Relaxed surfaces of Nb3Sb (Pm-3n)

Miller indices refer to the conventional cell with roughly a = 5.3 Å. A slab's termination, or an adsorbate's site, needn't be the most stable one. Unless it was free, the lattice is the bulk crystal's, which may come from another functional.

A (221) slab (72 Nb and 24 Sb atoms), relaxed in r2SCAN:
96
Lattice="11.8084 0 0 -4.7234 14.1701 0 0 0 25.3418" pbc="T T F"
Sb 4.713 1.608 7.443
Nb 1.863 1.277 7.618
Nb -0.388 8.411 7.688
Nb -1.317 5.677 8.125
Nb -3.726 12.768 8.103
Sb 3.642 13.051 8.205
Sb 5.942 5.961 8.262
Nb 10.899 0.725 8.378
Nb 3.578 4.272 8.38
Nb 8.628 7.838 8.363
Nb 1.244 11.46 8.45
Nb 1.079 6.26 8.849
Nb -1.291 13.381 8.823
Nb 0.704 3.088 9.145
Nb 6.487 3.065 9.132
Sb 9.414 3.147 9.12
Nb -1.638 10.151 9.144
Sb 7.064 10.222 9.116
Nb 4.11 10.159 9.198
Nb 3.498 7.055 9.646
Nb 1.151 14.133 9.592
Nb 1.19 9.299 9.908
Nb 3.502 2.219 10.021
Nb 8.311 5.804 9.982
Nb 5.937 12.871 10.001
Sb 1.21 0.423 10.253
Sb -1.121 7.501 10.275
Nb 8.24 0.797 10.484
Nb 5.851 7.888 10.471
Nb 5.307 4.658 10.83
Nb 2.97 11.758 10.821
Nb -0.595 4.719 10.901
Nb -2.943 11.813 10.881
Sb 2.358 4.726 10.973
Sb 0.006 11.804 10.981
Nb 10.611 1.582 11.327
Nb 8.254 8.656 11.316
Nb 3.612 0.203 11.787
Sb 5.929 1.985 11.775
Nb 8.264 3.757 11.799
Nb 1.27 7.303 11.79
Sb 3.563 9.078 11.804
Nb 5.893 10.844 11.799
Nb 1.155 2.415 12.266
Nb -1.206 9.509 12.252
Nb 4.169 6.343 12.608
Nb 1.818 13.429 12.61
Nb -1.818 6.251 12.731
Sb 7.076 6.292 12.66
Nb -4.169 13.337 12.734
Sb 4.732 13.388 12.682
Nb 3.568 3.096 13.076
Nb 1.206 10.171 13.09
Nb 8.267 1.753 13.543
Nb 5.915 8.837 13.543
Sb 8.246 10.602 13.538
Sb 10.603 3.525 13.567
Nb 1.111 5.308 13.555
Nb -1.27 12.378 13.552
Nb 5.921 3.928 14.015
Nb 3.554 11.024 14.026
Sb 2.366 0.784 14.369
Nb 5.319 0.792 14.441
Sb -0.006 7.877 14.36
Nb 11.224 0.853 14.512
Nb 2.943 7.867 14.461
Nb 8.838 7.922 14.521
Nb 8.292 4.713 14.858
Nb 5.958 11.793 14.871
Sb 3.513 5.088 15.088
Sb 1.121 12.179 15.067
Nb 1.221 3.292 15.321
Nb 5.871 6.81 15.341
Nb -1.19 10.382 15.433
Nb 3.497 13.876 15.36
Nb -1.151 5.548 15.749
Nb -3.498 12.625 15.696
Nb 7.698 9.522 16.144
Nb 4.019 2.423 16.197
Sb 7.118 2.364 16.222
Nb 10.044 2.446 16.21
Nb 1.638 9.53 16.197
Sb 4.744 9.458 16.226
Nb 1.291 6.3 16.519
Nb -1.079 13.42 16.492
Nb -1.244 8.221 16.892
Nb 1.145 1.239 16.962
Nb 5.633 4.786 16.964
Nb 3.181 11.843 16.979
Sb 8.167 6.63 17.137
Sb 5.866 13.72 17.08
Nb 3.726 6.913 17.239
Nb 1.317 14.004 17.217
Nb 2.86 4.233 17.724
Nb 0.388 11.27 17.654
Sb 0.01 3.902 17.899
